Relaxed point defects in SeTeGe2 (R3m)

Each is one defect in a periodic cell, named by the atoms that it adds and removes. Nearby atoms may have rearranged, and its site needn't be the most stable one. Unless it was free, the lattice is the bulk crystal's, which may come from another functional.

Te in place of one Ge atom (Ge23Se12Te13, charge +1, atomic moments summing to 0.7 μB), relaxed in r2SCAN+rVV10:
48
Lattice="-7.7894 2.2486 -7.9268 -1.9473 -7.8701 -7.9268 -9.7367 1.1243 7.9268" pbc="T T T"
Ge -9.767 -3.366 -12.838
Te -9.702 -5.605 -11.33
Se -15.251 -4.816 -7.982
Se -11.6 -4.521 -7.913
Se -7.788 -4.497 -7.912
Se -3.947 -4.484 -7.926
Se -9.752 -1.212 -7.94
Se -5.852 -1.175 -7.921
Te -17.388 -3.346 -7.218
Ge -3.975 -6.742 -6.69
Ge -13.487 -3.368 -6.673
Ge -7.832 -0.05 -6.687
Ge -11.684 0.005 -6.687
Ge -7.792 -6.696 -6.612
Ge -9.679 -3.392 -6.605
Ge -5.831 -3.369 -6.621
Ge -15.585 -2.262 -4.951
Ge -9.743 1.108 -4.851
Ge -5.855 1.098 -4.916
Ge -13.622 -5.661 -4.752
Ge -5.847 -5.621 -4.769
Ge -11.687 -2.262 -4.783
Ge -7.792 -2.262 -4.755
Ge -13.64 1.132 -4.789
Ge -9.737 -5.624 -4.727
Ge -3.925 -2.265 -4.729
Te -15.622 -4.461 -3.376
Te -17.506 -1.19 -3.383
Te -3.862 -4.527 -3.281
Te -13.649 -1.136 -3.324
Te -9.74 -1.088 -3.287
Te -5.845 -1.081 -3.275
Te -11.647 2.227 -3.3
Te -11.686 -4.479 -3.222
Te -7.773 -4.485 -3.216
Se -9.845 -2.92 -0.082
Se -0.344 -0.197 -0.143
Se -5.845 -3.373 -0.037
Se -3.994 0.023 -0.014
Se -7.786 0.089 0.006
Se -11.705 -0.002 0.056
Ge -7.767 -2.126 1.245
Ge -11.723 -2.172 1.326
Ge -13.597 1.022 1.34
Ge -9.708 1.155 1.338
Ge -9.731 -1.112 3.17
Te -11.692 -0.028 4.703
Te -7.765 -0.003 4.711

Ge in place of one Se atom (Ge25Se11Te12, charge -2), relaxed in r2SCAN+rVV10:
48
Lattice="-7.7894 2.2486 -7.9268 -1.9473 -7.8701 -7.9268 -9.7367 1.1243 7.9268" pbc="T T T"
Ge -9.766 -3.405 -12.795
Te -9.741 -5.622 -11.264
Se -15.55 -4.526 -7.925
Se -11.704 -4.51 -7.886
Se -7.823 -4.518 -7.902
Se -13.679 -1.154 -7.9
Se -9.772 -1.154 -7.933
Ge -17.64 -3.428 -6.763
Ge -7.76 0.158 -6.754
Ge -3.759 -6.791 -6.746
Ge -11.667 0.01 -6.662
Ge -7.766 -6.751 -6.618
Ge -13.633 -3.368 -6.612
Ge -9.719 -3.336 -6.623
Ge -5.792 -3.341 -6.624
Ge -5.778 -5.668 -4.901
Ge -15.725 -2.338 -4.915
Ge -7.8 -2.164 -4.905
Ge -9.748 1.114 -4.887
Ge -5.884 1.113 -4.867
Ge -13.634 -5.634 -4.758
Ge -9.7 -5.615 -4.775
Ge -11.726 -2.266 -4.834
Ge -3.921 -2.267 -4.821
Ge -13.661 1.096 -4.817
Te -15.601 -4.497 -3.288
Te -11.66 -4.46 -3.269
Te -7.738 -4.459 -3.328
Te -3.889 -4.508 -3.313
Te -17.53 -1.148 -3.289
Te -13.655 -1.148 -3.326
Te -9.736 -1.105 -3.328
Te -5.848 -1.111 -3.316
Te -11.655 2.237 -3.33
Se -13.634 -3.335 0.006
Se -9.764 -3.335 0.014
Se -15.55 -0.017 0.001
Se -11.671 0.01 0.034
Se -7.813 -0.008 0.037
Se -3.958 -0.024 -0.001
Ge -11.652 -2.21 1.299
Ge -7.786 -2.239 1.312
Ge -13.596 1.15 1.292
Ge -9.696 1.159 1.349
Ge -9.74 -1.13 3.173
Te -11.691 -0.012 4.683
Te -7.738 0.004 4.681
Ge -9.749 1.133 7.661

Ge in place of one Se atom (Ge25Se11Te12, charge -1, atomic moments summing to 0.6 μB), relaxed in r2SCAN+rVV10:
48
Lattice="-7.7894 2.2486 -7.9268 -1.9473 -7.8701 -7.9268 -9.7367 1.1243 7.9268" pbc="T T T"
Ge -9.744 -3.398 -12.779
Te -9.74 -5.624 -11.254
Se -15.555 -4.503 -7.921
Se -11.709 -4.505 -7.897
Se -7.831 -4.521 -7.918
Se -9.782 -1.167 -7.947
Se -13.664 -1.14 -7.903
Ge -3.804 -6.759 -6.8
Ge -17.634 -3.422 -6.769
Ge -7.764 0.099 -6.805
Ge -11.678 0.02 -6.666
Ge -7.782 -6.746 -6.639
Ge -13.624 -3.368 -6.616
Ge -5.822 -3.357 -6.638
Ge -9.727 -3.347 -6.645
Ge -5.778 -5.668 -4.885
Ge -15.681 -2.306 -4.86
Ge -7.793 -2.184 -4.879
Ge -9.738 1.108 -4.879
Ge -13.637 -5.621 -4.751
Ge -9.7 -5.622 -4.775
Ge -11.711 -2.256 -4.823
Ge -3.918 -2.263 -4.806
Ge -13.644 1.101 -4.806
Ge -5.864 1.134 -4.848
Te -15.587 -4.493 -3.265
Te -11.655 -4.465 -3.274
Te -7.734 -4.466 -3.333
Te -3.889 -4.511 -3.303
Te -17.529 -1.14 -3.27
Te -13.648 -1.136 -3.309
Te -9.733 -1.113 -3.315
Te -5.845 -1.107 -3.306
Te -11.662 2.24 -3.319
Se -9.744 -3.352 0.004
Se -13.65 -3.336 -0.011
Se -15.558 -0.03 -0.007
Se -11.674 0.013 0.022
Se -7.813 -0.014 0.025
Se -3.97 -0.015 -0.016
Ge -11.653 -2.219 1.291
Ge -7.782 -2.241 1.307
Ge -9.707 1.143 1.326
Ge -13.599 1.15 1.293
Ge -9.739 -1.127 3.183
Te -11.693 -0.01 4.682
Te -7.757 0.013 4.689
Ge -9.755 1.112 7.678

Ge in place of one Te atom (Ge25Se12Te11, charge -2), loosely relaxed in r2SCAN+rVV10:
48
Lattice="-7.7894 2.2486 -7.9268 -1.9473 -7.8701 -7.9268 -9.7367 1.1243 7.9268" pbc="T T T"
Ge -9.757 -3.569 -12.673
Ge -9.717 -5.616 -11.179
Se -11.725 -4.49 -7.974
Se -7.816 -4.505 -7.973
Se -3.913 -4.52 -7.95
Se -15.62 -4.492 -7.939
Se -13.632 -1.121 -7.919
Se -9.728 -1.116 -7.946
Ge -7.789 -6.745 -6.698
Ge -3.858 -6.728 -6.662
Ge -9.735 -3.359 -6.698
Ge -5.82 -3.356 -6.678
Ge -13.591 -3.313 -6.676
Ge -7.74 0.026 -6.656
Ge -17.499 -3.366 -6.65
Ge -11.443 0.139 -6.529
Ge -13.655 -5.618 -4.864
Ge -9.761 -5.643 -4.874
Ge -11.688 -2.244 -4.854
Ge -13.62 1.115 -4.857
Ge -5.845 -5.646 -4.843
Ge -15.612 -2.274 -4.849
Ge -7.803 -2.258 -4.844
Ge -3.924 -2.266 -4.85
Ge -9.558 1.223 -4.728
Ge -6.017 1.202 -4.747
Te -15.589 -4.5 -3.326
Te -11.682 -4.492 -3.338
Te -7.787 -4.51 -3.336
Te -3.896 -4.515 -3.313
Te -17.529 -1.142 -3.334
Te -13.621 -1.123 -3.337
Te -9.711 -1.108 -3.317
Te -5.848 -1.124 -3.316
Te -11.653 2.253 -3.31
Se -9.751 -3.419 -0.004
Se -15.593 -0.01 -0.029
Se -11.714 -0.025 0.033
Se -7.795 -0.034 -0.04
Se -3.883 -0.005 -0.02
Se -0.02 -0.019 -0.022
Ge -9.802 1.092 1.228
Ge -7.708 -2.246 1.26
Ge -13.718 1.202 1.343
Ge -11.659 -2.397 1.357
Ge -9.75 -1.148 3.058
Te -11.678 0.001 4.579
Te -7.778 -0.01 4.589
